Relaxed structures: I4/mmm MoSi2(001) on P63/m Ti3Se4(10-10)

14 cells of MoSi2(001) on 4 of Ti3Se4(10-10), with [120] along [0001]; the film is strained by +1.1% and −2.8% in the plane and +0.7% along its normal. The learned potential PET-MAD placed the film on the substrate, for up to three pairs of terminations. DFT then relaxed up to 6 Å on each side of the interface, with the rest of the substrate held and the rest of the film rigid, and the same atoms of each slab alone.

The interface (42 Mo, 64 Se, 84 Si and 48 Ti atoms), relaxed in r2SCAN+rVV10:
238
Lattice="-7.136 0 0 -3.568 -19.7145 0 0 0 40.96" pbc="T T F"
Se -9.812 -17.854 6.74
Se -6.244 -17.854 6.74
Se -6.244 -7.997 6.74
Se -2.676 -7.997 6.74
Se -8.029 -14.781 6.783
Se -4.461 -14.781 6.783
Se -4.461 -4.924 6.783
Se -0.893 -4.924 6.783
Se -8.03 -11.264 7.144
Se -4.462 -11.264 7.144
Se -4.462 -1.407 7.144
Se -0.894 -1.407 7.144
Ti -6.245 -13.054 7.505
Ti -2.677 -13.054 7.505
Ti -6.245 -3.196 7.505
Ti -2.677 -3.196 7.505
Ti -8.03 -18.716 8.288
Ti -4.462 -18.716 8.288
Ti -8.03 -8.859 8.288
Ti -4.462 -8.859 8.288
Ti -9.814 -15.913 8.369
Ti -6.246 -15.913 8.369
Ti -6.246 -6.056 8.369
Ti -2.678 -6.056 8.369
Ti -8.028 -11.84 9.665
Ti -4.46 -11.84 9.665
Ti -4.46 -1.982 9.665
Ti -0.892 -1.982 9.665
Se -6.246 -9.938 9.834
Se -2.678 -9.938 9.834
Se -6.246 -0.081 9.834
Se -2.678 -0.081 9.834
Se -6.246 -13.68 9.875
Se -2.678 -13.68 9.875
Se -6.246 -3.822 9.875
Se -2.678 -3.822 9.875
Se -8.03 -16.795 9.982
Se -4.463 -16.795 9.982
Se -8.03 -6.938 9.982
Se -4.463 -6.938 9.982
Ti -8.028 -18.959 11.537
Ti -4.46 -18.959 11.537
Ti -8.028 -9.101 11.537
Ti -4.46 -9.101 11.537
Se -8.028 -11.569 12.238
Se -4.46 -11.569 12.238
Se -4.46 -1.712 12.238
Se -0.892 -1.712 12.238
Se -9.812 -18.003 13.075
Se -6.244 -18.003 13.075
Se -6.244 -8.146 13.075
Se -2.676 -8.146 13.075
Ti -6.244 -10.613 13.776
Ti -2.676 -10.613 13.776
Ti -6.244 -0.756 13.776
Ti -2.676 -0.756 13.776
Se -6.244 -12.815 15.233
Se -2.676 -12.815 15.233
Se -6.244 -2.958 15.233
Se -2.676 -2.958 15.233
Se -8.028 -9.857 15.502
Se -4.46 -9.857 15.502
Se -4.46 0 15.502
Se -0.892 0 15.502
Ti -9.812 -17.842 15.71
Ti -6.244 -17.842 15.71
Se -8.028 -16.032 15.652
Se -4.46 -16.032 15.652
Ti -6.244 -7.984 15.71
Ti -2.676 -7.984 15.71
Se -8.028 -6.175 15.652
Se -4.46 -6.175 15.652
Ti -8.069 -13.675 16.84
Ti -4.506 -13.674 16.831
Ti -4.433 -3.829 16.843
Ti -0.854 -3.82 16.834
Ti -6.258 -10.961 16.983
Ti -2.695 -10.957 16.982
Ti -6.236 -1.122 17.038
Ti -2.666 -1.118 17.031
Ti -4.54 -16.604 18.149
Ti -7.954 -6.823 18.104
Ti -4.411 -6.817 18.074
Se -9.86 -18.438 18.2
Se -6.3 -18.446 18.2
Ti -8.082 -16.603 18.152
Se -6.193 -8.639 18.165
Se -2.621 -8.631 18.159
Se -2.767 -14.763 18.346
Se -6.186 -4.955 18.345
Se -2.597 -4.985 18.297
Se -6.327 -14.717 18.403
Se -8.069 -11.798 18.577
Se -4.49 -11.802 18.586
Se -4.427 -2.029 18.65
Se -0.881 -2.025 18.652
Ti -8.294 -13.89 20.105
Ti -4.514 -13.914 20.114
Ti -4.287 -4.319 20.053
Ti -0.861 -4.321 20.079
Se -4.227 -6.85 20.621
Se -7.798 -6.796 20.731
Se -4.655 -16.41 20.792
Se -8.206 -16.309 20.859
Se -6.569 -12.833 21.621
Se -2.859 -12.773 21.608
Se -6.056 -3.573 21.689
Se -2.566 -3.471 21.666
Ti -6.324 -15.324 22.315
Ti -3.033 -15.231 22.262
Ti -5.87 -6.123 22.293
Ti -2.489 -6.12 22.326
Si -1.662 -8.306 23.874
Si -3.321 -18.33 24.025
Si -6.157 -17.068 24.03
Si -4.637 -14.115 23.993
Si -7.23 -12.809 23.995
Si -3.06 -11.333 24.011
Si -5.89 -9.919 24.03
Si -4.247 -7.143 24.035
Si -5.729 -2.938 24.033
Si -8.639 -15.553 24.092
Si -7.433 -5.603 24.057
Si -2.749 -4.281 24.084
Si -1.287 -1.492 24.084
Si -4.076 -0.071 24.064
Mo -3.936 -16.249 25.249
Mo -9.511 -13.454 25.217
Mo -8.044 -10.633 25.244
Mo -6.519 -7.781 25.157
Mo -4.992 -4.983 25.225
Mo -5.46 -19.081 25.298
Mo -8.278 -17.692 25.319
Mo -6.693 -14.827 25.349
Mo -5.192 -11.999 25.272
Mo -3.683 -9.223 25.312
Mo -3.494 -2.19 25.256
Mo -6.268 -0.772 25.301
Mo -2.213 -6.382 25.404
Mo -0.671 -3.546 25.378
Si -5.877 -9.886 26.535
Si -8.672 -8.515 26.525
Si -3.322 -18.355 26.563
Si -6.09 -16.963 26.573
Si -8.917 -15.552 26.571
Si -4.541 -14.126 26.552
Si -7.383 -12.714 26.568
Si -3.023 -11.341 26.555
Si -4.372 -7.115 26.562
Si -7.146 -5.7 26.571
Si -2.845 -4.279 26.61
Si -5.617 -2.884 26.589
Si -1.288 -1.452 26.595
Si -4.085 -0.074 26.572
Si -5.486 -19.065 27.895
Si -8.278 -17.66 27.893
Si -3.949 -16.251 27.887
Si -6.746 -14.839 27.904
Si -9.544 -13.435 27.883
Si -5.222 -12.021 27.884
Si -8.027 -10.612 27.874
Si -3.692 -9.213 27.881
Si -6.521 -7.807 27.885
Si -2.178 -6.408 27.914
Si -4.987 -4.995 27.894
Si -0.652 -3.585 27.913
Si -3.452 -2.171 27.896
Si -6.25 -0.76 27.888
Mo -10.453 -18.365 29.193
Mo -6.121 -16.957 29.193
Mo -8.924 -15.549 29.193
Mo -4.591 -14.14 29.193
Mo -7.395 -12.732 29.193
Mo -3.062 -11.324 29.193
Mo -5.866 -9.916 29.193
Mo -8.669 -8.508 29.193
Mo -4.337 -7.099 29.193
Mo -7.14 -5.691 29.193
Mo -2.807 -4.283 29.193
Mo -5.611 -2.875 29.193
Mo -1.278 -1.467 29.193
Mo -4.082 -0.059 29.193
Si -5.482 -19.069 30.472
Si -8.286 -17.661 30.472
Si -3.953 -16.253 30.472
Si -6.757 -14.845 30.472
Si -9.56 -13.436 30.472
Si -5.228 -12.028 30.472
Si -8.031 -10.62 30.472
Si -3.699 -9.212 30.472
Si -6.502 -7.804 30.472
Si -2.169 -6.395 30.472
Si -4.973 -4.987 30.472
Si -7.776 -3.579 30.472
Si -3.444 -2.171 30.472
Si -6.247 -0.763 30.472
Si -10.45 -18.367 31.782
Si -6.118 -16.959 31.782
Si -8.921 -15.551 31.782
Si -4.588 -14.143 31.782
Si -7.392 -12.735 31.782
Si -3.059 -11.326 31.782
Si -5.863 -9.918 31.782
Si -8.666 -8.51 31.782
Si -4.334 -7.102 31.782
Si -7.137 -5.694 31.782
Si -2.804 -4.286 31.782
Si -5.608 -2.877 31.782
Si -1.275 -1.469 31.782
Si -4.079 -0.061 31.782
Mo -5.481 -19.072 33.035
Mo -8.284 -17.664 33.035
Mo -3.952 -16.256 33.035
Mo -6.755 -14.848 33.035
Mo -9.558 -13.44 33.035
Mo -5.226 -12.031 33.035
Mo -8.029 -10.623 33.035
Mo -3.697 -9.215 33.035
Mo -6.5 -7.807 33.035
Mo -2.168 -6.399 33.035
Mo -4.971 -4.99 33.035
Mo -7.774 -3.582 33.035
Mo -3.442 -2.174 33.035
Mo -6.245 -0.766 33.035
Si -10.447 -18.367 34.294
Si -6.115 -16.959 34.294
Si -8.918 -15.551 34.294
Si -4.585 -14.143 34.294
Si -7.389 -12.735 34.294
Si -3.056 -11.326 34.294
Si -5.86 -9.918 34.294
Si -8.663 -8.51 34.294
Si -4.331 -7.102 34.294
Si -7.134 -5.694 34.294
Si -2.802 -4.286 34.294
Si -5.605 -2.877 34.294
Si -1.272 -1.469 34.294
Si -4.076 -0.061 34.294

The strained slab of I4/mmm MoSi2(001) alone (42 Mo and 84 Si atoms), relaxed in r2SCAN+rVV10:
126
Lattice="-7.136 0 0 -3.568 -19.7145 0 0 0 24" pbc="T T F"
Si -3.361 -18.369 6.895
Si -6.164 -16.96 6.895
Si -8.967 -15.552 6.895
Si -4.635 -14.144 6.895
Si -7.438 -12.736 6.895
Si -3.106 -11.328 6.895
Si -5.909 -9.919 6.895
Si -1.577 -8.511 6.895
Si -4.38 -7.103 6.895
Si -7.183 -5.695 6.895
Si -2.851 -4.287 6.895
Si -5.654 -2.879 6.895
Si -1.322 -1.47 6.895
Si -4.125 -0.062 6.895
Mo -5.527 -19.073 8.1
Mo -8.33 -17.665 8.1
Mo -3.998 -16.256 8.1
Mo -6.801 -14.848 8.1
Mo -2.469 -13.44 8.1
Mo -5.272 -12.032 8.1
Mo -8.075 -10.624 8.1
Mo -3.743 -9.215 8.1
Mo -6.546 -7.807 8.1
Mo -2.214 -6.399 8.1
Mo -5.017 -4.991 8.1
Mo -0.685 -3.583 8.1
Mo -3.488 -2.175 8.1
Mo -6.291 -0.766 8.1
Si -3.36 -18.369 9.393
Si -6.164 -16.961 9.393
Si -8.967 -15.553 9.393
Si -4.635 -14.144 9.393
Si -7.438 -12.736 9.393
Si -3.106 -11.328 9.393
Si -5.909 -9.92 9.393
Si -1.576 -8.512 9.393
Si -4.38 -7.103 9.393
Si -7.183 -5.695 9.393
Si -2.851 -4.287 9.393
Si -5.654 -2.879 9.393
Si -1.321 -1.471 9.393
Si -4.125 -0.063 9.393
Si -5.526 -19.075 10.704
Si -8.329 -17.666 10.704
Si -3.996 -16.258 10.704
Si -6.8 -14.85 10.704
Si -2.467 -13.442 10.704
Si -5.271 -12.034 10.704
Si -8.074 -10.626 10.704
Si -3.742 -9.217 10.704
Si -6.545 -7.809 10.704
Si -2.212 -6.401 10.704
Si -5.016 -4.993 10.704
Si -0.683 -3.585 10.704
Si -3.487 -2.176 10.704
Si -6.29 -0.768 10.704
Mo -3.359 -18.371 12.002
Mo -6.162 -16.963 12.002
Mo -8.966 -15.555 12.002
Mo -4.633 -14.146 12.002
Mo -7.437 -12.738 12.002
Mo -3.104 -11.33 12.002
Mo -5.908 -9.922 12.002
Mo -1.575 -8.514 12.002
Mo -4.378 -7.106 12.002
Mo -7.182 -5.697 12.002
Mo -2.849 -4.289 12.002
Mo -5.653 -2.881 12.002
Mo -1.32 -1.473 12.002
Mo -4.124 -0.065 12.002
Si -5.524 -19.075 13.282
Si -8.328 -17.667 13.282
Si -3.995 -16.259 13.282
Si -6.799 -14.851 13.282
Si -2.466 -13.442 13.282
Si -5.27 -12.034 13.282
Si -8.073 -10.626 13.282
Si -3.74 -9.218 13.282
Si -6.544 -7.81 13.282
Si -2.211 -6.402 13.282
Si -5.015 -4.993 13.282
Si -0.682 -3.585 13.282
Si -3.486 -2.177 13.282
Si -6.289 -0.769 13.282
Si -3.356 -18.373 14.591
Si -6.16 -16.965 14.591
Si -8.963 -15.557 14.591
Si -4.63 -14.149 14.591
Si -7.434 -12.741 14.591
Si -3.101 -11.333 14.591
Si -5.905 -9.924 14.591
Si -1.572 -8.516 14.591
Si -4.375 -7.108 14.591
Si -7.179 -5.7 14.591
Si -2.846 -4.292 14.591
Si -5.65 -2.884 14.591
Si -1.317 -1.475 14.591
Si -4.121 -0.067 14.591
Mo -5.523 -19.078 15.845
Mo -8.326 -17.67 15.845
Mo -3.994 -16.262 15.845
Mo -6.797 -14.854 15.845
Mo -2.464 -13.446 15.845
Mo -5.268 -12.037 15.845
Mo -8.071 -10.629 15.845
Mo -3.739 -9.221 15.845
Mo -6.542 -7.813 15.845
Mo -2.209 -6.405 15.845
Mo -5.013 -4.997 15.845
Mo -0.68 -3.588 15.845
Mo -3.484 -2.18 15.845
Mo -6.287 -0.772 15.845
Si -3.353 -18.373 17.103
Si -6.156 -16.965 17.103
Si -8.96 -15.557 17.103
Si -4.627 -14.149 17.103
Si -7.431 -12.741 17.103
Si -3.098 -11.333 17.103
Si -5.902 -9.924 17.103
Si -1.569 -8.516 17.103
Si -4.372 -7.108 17.103
Si -7.176 -5.7 17.103
Si -2.843 -4.292 17.103
Si -5.647 -2.884 17.103
Si -1.314 -1.475 17.103
Si -4.118 -0.067 17.103

The interface (42 Mo, 64 Se, 84 Si and 48 Ti atoms), relaxed in r2SCAN+rVV10:
238
Lattice="-7.136 0 0 -3.568 -19.7145 0 0 0 40.96" pbc="T T F"
Ti -8.022 -14.259 6.681
Ti -4.454 -14.259 6.681
Ti -4.454 -4.402 6.681
Ti -0.886 -4.402 6.681
Se -8.029 -16.608 6.939
Se -4.461 -16.608 6.939
Se -8.029 -6.75 6.939
Se -4.461 -6.75 6.939
Se -6.24 -12.98 7.792
Se -2.672 -12.98 7.792
Se -6.24 -3.123 7.792
Se -2.672 -3.123 7.792
Ti -9.81 -15.532 8.492
Ti -6.242 -15.532 8.492
Ti -6.242 -5.675 8.492
Ti -2.674 -5.675 8.492
Se -9.814 -17.723 9.972
Se -6.246 -17.723 9.972
Se -6.246 -7.865 9.972
Se -2.678 -7.865 9.972
Se -8.029 -14.754 10.258
Se -4.461 -14.754 10.258
Se -4.461 -4.896 10.258
Se -0.893 -4.896 10.258
Se -8.028 -11.069 10.403
Se -4.46 -11.069 10.403
Se -4.46 -1.212 10.403
Se -0.892 -1.212 10.403
Ti -6.242 -12.868 10.485
Ti -2.674 -12.868 10.485
Ti -6.242 -3.011 10.485
Ti -2.674 -3.011 10.485
Ti -8.028 -18.564 11.559
Ti -4.46 -18.564 11.559
Ti -8.028 -8.706 11.559
Ti -4.46 -8.706 11.559
Ti -9.812 -15.903 11.761
Ti -6.244 -15.903 11.761
Ti -6.244 -6.045 11.761
Ti -2.676 -6.045 11.761
Se -6.244 -13.54 12.939
Se -2.676 -13.54 12.939
Ti -8.028 -11.73 12.88
Ti -4.46 -11.73 12.88
Se -6.244 -3.682 12.939
Se -2.676 -3.682 12.939
Ti -4.46 -1.873 12.88
Ti -0.892 -1.873 12.88
Se -6.244 -9.857 13.089
Se -2.676 -9.857 13.089
Se -6.244 0 13.089
Se -2.676 0 13.089
Se -8.028 -16.757 13.357
Se -4.46 -16.757 13.357
Se -8.028 -6.899 13.357
Se -4.46 -6.899 13.357
Ti -8.028 -18.959 14.815
Ti -4.46 -18.959 14.815
Ti -8.028 -9.101 14.815
Ti -4.46 -9.101 14.815
Se -8.028 -11.569 15.516
Se -4.46 -11.569 15.516
Se -4.46 -1.712 15.516
Se -0.892 -1.712 15.516
Se -9.812 -18.003 16.352
Se -6.244 -18.003 16.352
Se -6.244 -8.146 16.352
Se -2.676 -8.146 16.352
Ti -6.244 -10.613 17.054
Ti -2.676 -10.613 17.054
Ti -6.244 -0.756 17.054
Ti -2.676 -0.756 17.054
Se -6.252 -12.874 18.485
Se -2.742 -12.833 18.503
Se -6.173 -2.978 18.539
Se -2.622 -2.986 18.53
Se -8.014 -19.677 18.731
Se -8.042 -9.809 18.72
Se -4.476 -9.822 18.719
Se -4.434 -19.665 18.753
Se -8.043 -15.991 18.853
Ti -9.804 -17.817 18.993
Ti -6.247 -17.785 18.971
Ti -6.222 -7.96 19.023
Ti -2.693 -7.938 18.997
Se -7.981 -6.189 19.079
Se -4.466 -16.045 19.188
Se -4.455 -6.164 19.152
Ti -8.072 -13.699 20.073
Ti -0.818 -3.825 20.126
Ti -4.506 -13.633 20.193
Ti -6.295 -10.962 20.151
Ti -2.7 -10.91 20.186
Ti -4.366 -3.749 20.214
Ti -6.181 -1.077 20.233
Ti -2.636 -1.051 20.198
Ti -8.111 -16.541 21.328
Se -6.337 -18.402 21.401
Se -6.231 -8.744 21.447
Se -2.622 -8.561 21.416
Se -9.802 -18.418 21.529
Se -2.707 -14.696 21.713
Ti -7.757 -6.74 21.678
Se -6.338 -14.677 21.795
Se -8.152 -11.835 21.751
Se -4.538 -11.688 21.791
Ti -4.611 -6.837 21.768
Se -2.575 -5.032 21.765
Se -6.137 -4.745 21.757
Se -0.823 -1.965 21.788
Se -4.354 -1.809 21.834
Ti -4.496 -16.588 21.933
Si -8.186 -16.595 23.988
Si -3.626 -8.11 24.003
Si -6.384 -6.735 24.029
Si -9.714 -19.376 24.132
Si -5.346 -17.913 24.058
Si -3.824 -15.21 24.095
Si -6.614 -13.792 24.127
Si -2.301 -12.293 24.094
Si -5.022 -10.991 24.12
Si -7.923 -9.511 24.121
Si -2.104 -5.261 24.081
Si -4.984 -3.927 24.112
Si -0.629 -2.489 24.144
Si -3.388 -1.131 24.107
Mo -7.539 -18.708 25.319
Mo -8.798 -14.43 25.323
Mo -7.227 -11.629 25.331
Mo -2.953 -10.23 25.33
Mo -1.425 -7.387 25.253
Mo -4.266 -6.013 25.267
Mo -1.207 -0.362 25.326
Mo -3.205 -17.258 25.354
Mo -6.004 -15.886 25.378
Mo -4.468 -13.091 25.366
Mo -5.74 -8.844 25.375
Mo -7.107 -4.6 25.384
Mo -2.739 -3.189 25.367
Mo -5.559 -1.81 25.357
Si -9.723 -19.385 26.63
Si -5.373 -17.972 26.623
Si -8.172 -16.572 26.59
Si -3.847 -15.182 26.638
Si -6.638 -13.754 26.642
Si -2.301 -12.34 26.622
Si -5.1 -10.95 26.645
Si -7.906 -9.519 26.617
Si -3.597 -8.11 26.596
Si -6.413 -6.721 26.603
Si -2.095 -5.315 26.636
Si -4.908 -3.913 26.631
Si -3.359 -1.079 26.636
Si -0.579 -2.487 26.656
Si -7.553 -18.679 27.938
Si -3.205 -17.273 27.944
Si -6.02 -15.87 27.945
Si -8.813 -14.464 27.937
Si -4.478 -13.057 27.949
Si -7.283 -11.64 27.94
Si -2.953 -10.225 27.94
Si -5.755 -8.821 27.939
Si -1.435 -7.417 27.938
Si -4.249 -6.015 27.941
Si -7.052 -4.606 27.944
Si -2.722 -3.197 27.949
Si -5.522 -1.789 27.942
Si -1.182 -0.371 27.945
Mo -9.715 -19.388 29.241
Mo -5.383 -17.98 29.241
Mo -8.186 -16.571 29.241
Mo -3.853 -15.163 29.241
Mo -6.657 -13.755 29.241
Mo -2.324 -12.347 29.241
Mo -5.128 -10.939 29.241
Mo -7.931 -9.53 29.241
Mo -3.599 -8.122 29.241
Mo -6.402 -6.714 29.241
Mo -2.07 -5.306 29.241
Mo -4.873 -3.898 29.241
Mo -0.54 -2.49 29.241
Mo -3.344 -1.081 29.241
Si -7.548 -18.684 30.52
Si -3.216 -17.276 30.52
Si -6.019 -15.867 30.52
Si -8.822 -14.459 30.52
Si -4.49 -13.051 30.52
Si -7.293 -11.643 30.52
Si -2.961 -10.235 30.52
Si -5.764 -8.826 30.52
Si -1.431 -7.418 30.52
Si -4.235 -6.01 30.52
Si -7.038 -4.602 30.52
Si -2.706 -3.194 30.52
Si -5.509 -1.786 30.52
Si -1.177 -0.377 30.52
Si -9.712 -19.39 31.829
Si -5.38 -17.982 31.829
Si -8.183 -16.574 31.829
Si -3.85 -15.166 31.829
Si -6.654 -13.758 31.829
Si -2.321 -12.349 31.829
Si -5.125 -10.941 31.829
Si -7.928 -9.533 31.829
Si -3.596 -8.125 31.829
Si -6.399 -6.717 31.829
Si -2.067 -5.309 31.829
Si -4.87 -3.9 31.829
Si -0.537 -2.492 31.829
Si -3.341 -1.084 31.829
Mo -7.546 -18.687 33.083
Mo -3.214 -17.279 33.083
Mo -6.017 -15.871 33.083
Mo -8.82 -14.463 33.083
Mo -4.488 -13.054 33.083
Mo -7.291 -11.646 33.083
Mo -2.959 -10.238 33.083
Mo -5.762 -8.83 33.083
Mo -1.43 -7.422 33.083
Mo -4.233 -6.013 33.083
Mo -7.037 -4.605 33.083
Mo -2.704 -3.197 33.083
Mo -5.507 -1.789 33.083
Mo -1.175 -0.381 33.083
Si -9.709 -19.39 34.341
Si -5.377 -17.982 34.341
Si -8.18 -16.574 34.341
Si -3.848 -15.166 34.341
Si -6.651 -13.758 34.341
Si -2.318 -12.349 34.341
Si -5.122 -10.941 34.341
Si -7.925 -9.533 34.341
Si -3.593 -8.125 34.341
Si -6.396 -6.717 34.341
Si -2.064 -5.309 34.341
Si -4.867 -3.9 34.341
Si -0.534 -2.492 34.341
Si -3.338 -1.084 34.341

The interface (42 Mo, 64 Se, 84 Si and 48 Ti atoms), relaxed in r2SCAN+rVV10:
238
Lattice="-7.136 0 0 -3.568 -19.7145 0 0 0 44.8" pbc="T T F"
Se -8.024 -16.027 7.215
Se -4.455 -16.027 7.215
Se -8.024 -6.17 7.215
Se -4.455 -6.17 7.215
Ti -9.808 -15.788 8.839
Ti -6.24 -15.788 8.839
Ti -6.24 -5.931 8.839
Ti -2.672 -5.931 8.839
Se -9.812 -17.798 10.276
Se -6.244 -17.798 10.276
Se -6.244 -7.941 10.276
Se -2.676 -7.941 10.276
Se -8.028 -14.67 10.436
Se -4.46 -14.67 10.436
Se -4.46 -4.813 10.436
Se -0.892 -4.813 10.436
Se -8.027 -11.079 10.645
Se -4.459 -11.079 10.645
Se -4.459 -1.221 10.645
Se -0.891 -1.221 10.645
Ti -6.242 -12.84 10.928
Ti -2.674 -12.84 10.928
Ti -6.242 -2.983 10.928
Ti -2.674 -2.983 10.928
Ti -8.028 -18.58 11.897
Ti -4.46 -18.58 11.897
Ti -8.028 -8.723 11.897
Ti -4.46 -8.723 11.897
Ti -9.811 -15.918 12.047
Ti -6.243 -15.918 12.047
Ti -6.243 -6.06 12.047
Ti -2.675 -6.06 12.047
Ti -8.026 -11.727 13.166
Ti -4.458 -11.727 13.166
Ti -4.458 -1.869 13.166
Ti -0.89 -1.869 13.166
Se -6.244 -13.54 13.255
Se -2.676 -13.54 13.255
Se -6.244 -3.682 13.255
Se -2.676 -3.682 13.255
Se -6.244 -9.857 13.405
Se -2.676 -9.857 13.405
Se -6.244 0 13.405
Se -2.676 0 13.405
Se -8.028 -16.757 13.673
Se -4.46 -16.757 13.673
Se -8.028 -6.899 13.673
Se -4.46 -6.899 13.673
Ti -8.028 -18.959 15.131
Ti -4.46 -18.959 15.131
Ti -8.028 -9.101 15.131
Ti -4.46 -9.101 15.131
Se -8.028 -11.569 15.832
Se -4.46 -11.569 15.832
Se -4.46 -1.712 15.832
Se -0.892 -1.712 15.832
Se -9.812 -18.003 16.669
Se -6.244 -18.003 16.669
Se -6.244 -8.146 16.669
Se -2.676 -8.146 16.669
Ti -6.244 -10.613 17.37
Ti -2.676 -10.613 17.37
Ti -6.244 -0.756 17.37
Ti -2.676 -0.756 17.37
Se -6.244 -12.815 18.827
Se -2.676 -12.815 18.827
Se -6.244 -2.958 18.827
Se -2.676 -2.958 18.827
Se -8.031 -9.842 19.076
Se -4.452 -9.831 19.061
Se -4.468 -0.013 19.109
Se -0.891 0.001 19.101
Se -8.048 -16.016 19.21
Se -4.479 -16.027 19.212
Se -8.005 -6.161 19.166
Se -4.45 -6.157 19.169
Ti -9.813 -17.868 19.316
Ti -6.267 -17.865 19.325
Ti -6.235 -7.997 19.282
Ti -2.667 -7.992 19.291
Ti -8.063 -13.679 20.425
Ti -4.475 -13.688 20.428
Ti -4.466 -3.837 20.39
Ti -0.845 -3.83 20.4
Ti -6.221 -10.918 20.53
Ti -2.706 -10.926 20.56
Ti -6.258 -1.109 20.618
Ti -2.656 -1.102 20.593
Ti -8.047 -16.677 21.623
Ti -4.528 -16.674 21.629
Ti -8.007 -6.817 21.594
Ti -4.411 -6.802 21.6
Se -9.847 -18.465 21.833
Se -6.278 -18.48 21.838
Se -6.211 -8.596 21.797
Se -2.656 -8.604 21.808
Se -6.215 -5.025 21.93
Se -2.614 -4.986 21.857
Se -2.748 -14.885 21.995
Se -6.299 -14.826 22.01
Se -8.005 -11.746 22.125
Se -4.501 -11.798 22.16
Se -4.424 -2.013 22.202
Se -0.906 -2.027 22.24
Ti -4.395 -4.214 23.447
Ti -8.258 -13.766 23.48
Ti -4.457 -13.84 23.582
Ti -0.803 -4.207 23.551
Se -2.768 -12.784 25.038
Se -2.599 -5.271 24.989
Se -6.486 -14.133 25.132
Se -6.046 -3.602 25.137
Si -10.208 -19.435 27.435
Si -5.871 -18.023 27.422
Si -8.652 -16.6 27.397
Si -4.315 -15.179 27.43
Si -7.041 -13.788 27.422
Si -2.786 -12.415 27.4
Si -5.597 -11.019 27.411
Si -8.428 -9.575 27.396
Si -4.078 -8.167 27.399
Si -6.905 -6.747 27.406
Si -2.569 -5.342 27.366
Si -5.45 -3.963 27.429
Si -1.06 -2.574 27.424
Si -3.85 -1.156 27.406
Mo -8.038 -18.735 28.62
Mo -3.697 -17.321 28.637
Mo -9.264 -14.499 28.638
Mo -7.775 -11.692 28.599
Mo -3.463 -10.296 28.627
Mo -6.25 -8.877 28.649
Mo -1.903 -7.458 28.63
Mo -4.723 -6.062 28.606
Mo -3.237 -3.259 28.629
Mo -1.671 -0.428 28.625
Mo -6.482 -15.914 28.669
Mo -4.944 -13.097 28.687
Mo -7.557 -4.657 28.68
Mo -6.022 -1.838 28.669
Si -10.21 -19.427 29.931
Si -5.861 -18.038 29.927
Si -8.662 -16.627 29.919
Si -4.324 -15.212 29.937
Si -2.783 -12.389 29.947
Si -5.602 -10.978 29.928
Si -8.415 -9.578 29.912
Si -4.088 -8.172 29.913
Si -6.898 -6.774 29.926
Si -2.583 -5.364 29.942
Si -1.044 -2.54 29.932
Si -3.844 -1.129 29.919
Si -7.129 -13.798 29.954
Si -5.372 -3.955 29.952
Si -8.035 -18.733 31.242
Si -3.698 -17.323 31.243
Si -6.5 -15.917 31.247
Si -9.301 -14.51 31.246
Si -7.773 -11.686 31.247
Si -3.446 -10.281 31.242
Si -6.251 -8.875 31.237
Si -1.92 -7.469 31.242
Si -4.728 -6.065 31.246
Si -3.2 -3.243 31.245
Si -6.004 -1.834 31.245
Si -1.67 -0.428 31.242
Si -4.97 -13.097 31.253
Si -7.535 -4.654 31.251
Mo -10.202 -19.437 32.543
Mo -5.869 -18.029 32.543
Mo -8.672 -16.621 32.543
Mo -4.34 -15.213 32.543
Mo -7.143 -13.804 32.543
Mo -2.811 -12.396 32.543
Mo -5.614 -10.988 32.543
Mo -8.418 -9.58 32.543
Mo -4.085 -8.172 32.543
Mo -6.889 -6.763 32.543
Mo -2.556 -5.355 32.543
Mo -5.359 -3.947 32.543
Mo -1.027 -2.539 32.543
Mo -3.83 -1.131 32.543
Si -8.034 -18.733 33.822
Si -3.702 -17.325 33.822
Si -6.505 -15.917 33.822
Si -9.309 -14.508 33.822
Si -4.976 -13.1 33.822
Si -7.78 -11.692 33.822
Si -3.447 -10.284 33.822
Si -6.251 -8.876 33.822
Si -1.918 -7.468 33.822
Si -4.721 -6.059 33.822
Si -7.525 -4.651 33.822
Si -3.192 -3.243 33.822
Si -5.996 -1.835 33.822
Si -1.663 -0.427 33.822
Si -10.199 -19.439 35.132
Si -5.866 -18.031 35.132
Si -8.669 -16.623 35.132
Si -4.337 -15.215 35.132
Si -7.14 -13.807 35.132
Si -2.808 -12.399 35.132
Si -5.611 -10.99 35.132
Si -8.415 -9.582 35.132
Si -4.082 -8.174 35.132
Si -6.886 -6.766 35.132
Si -2.553 -5.358 35.132
Si -5.356 -3.95 35.132
Si -1.024 -2.541 35.132
Si -3.827 -1.133 35.132
Mo -8.033 -18.736 36.385
Mo -3.7 -17.328 36.385
Mo -6.504 -15.92 36.385
Mo -9.307 -14.512 36.385
Mo -4.974 -13.103 36.385
Mo -7.778 -11.695 36.385
Mo -3.445 -10.287 36.385
Mo -6.249 -8.879 36.385
Mo -1.916 -7.471 36.385
Mo -4.72 -6.063 36.385
Mo -7.523 -4.654 36.385
Mo -3.191 -3.246 36.385
Mo -5.994 -1.838 36.385
Mo -1.661 -0.43 36.385
Si -10.196 -19.439 37.644
Si -5.863 -18.031 37.644
Si -8.667 -16.623 37.644
Si -4.334 -15.215 37.644
Si -7.138 -13.807 37.644
Si -2.805 -12.399 37.644
Si -5.608 -10.99 37.644
Si -8.412 -9.582 37.644
Si -4.079 -8.174 37.644
Si -6.883 -6.766 37.644
Si -2.55 -5.358 37.644
Si -5.353 -3.95 37.644
Si -1.021 -2.541 37.644
Si -3.824 -1.133 37.644
